Relaxed structures from a DFT study of the gas-phase ligand exchange MoBr4 + AlCl3 → MoBr3Cl + AlBrCl2

They can include metastable forms and fragments. Learned potentials proposed many of the starting structures.

A free molecule (4 Br and 1 Mo atoms, triplet), relaxed in ωB97X-D3(BJ):
5
pbc="F F F"
Mo 0 0.001 -0.001
Br -0.731 -1.169 1.912
Br -1.591 1.645 -0.574
Br 2.071 1.034 0.455
Br 0.251 -1.511 -1.793

A free molecule (4 Br and 1 Mo atoms, singlet), relaxed in ωB97X-D3(BJ):
5
pbc="F F F"
Mo -0.001 0 0.001
Br 0.17 2.327 -0.324
Br -2.029 -0.459 1.108
Br 0.046 -1.103 -2.079
Br 1.814 -0.764 1.294

A free molecule (3 Br, 1 Cl and 1 Mo atoms, triplet), relaxed in ωB97X-D3(BJ):
5
pbc="F F F"
Mo 0.026 0.04 -0.012
Br 0.861 -1.842 -1.165
Br -2.223 0.371 -0.646
Br 0.096 -0.408 2.304
Cl 1.239 1.838 -0.481

A free molecule (3 Br, 1 Cl and 1 Mo atoms, singlet), relaxed in ωB97X-D3(BJ):
5
pbc="F F F"
Mo 0.024 0.045 0.003
Br 1.482 -1.727 0.54
Br -1.766 0.01 1.537
Br -0.804 -0.329 -2.171
Cl 1.063 2 0.091

An intermediate (1 Al, 4 Br, 3 Cl and 1 Mo atoms, triplet), relaxed in ωB97X-D3(BJ):
9
pbc="F F F"
Mo -0.235 -0.176 -1.412
Br -0.435 -1.667 0.575
Br -2.046 0.959 -2.406
Br 1.89 0.637 -1.993
Br -0.25 -2.084 -2.857
Al 0.204 0.243 1.939
Cl -1.064 0.314 3.585
Cl 2.266 0.104 2.186
Cl -0.33 1.671 0.382
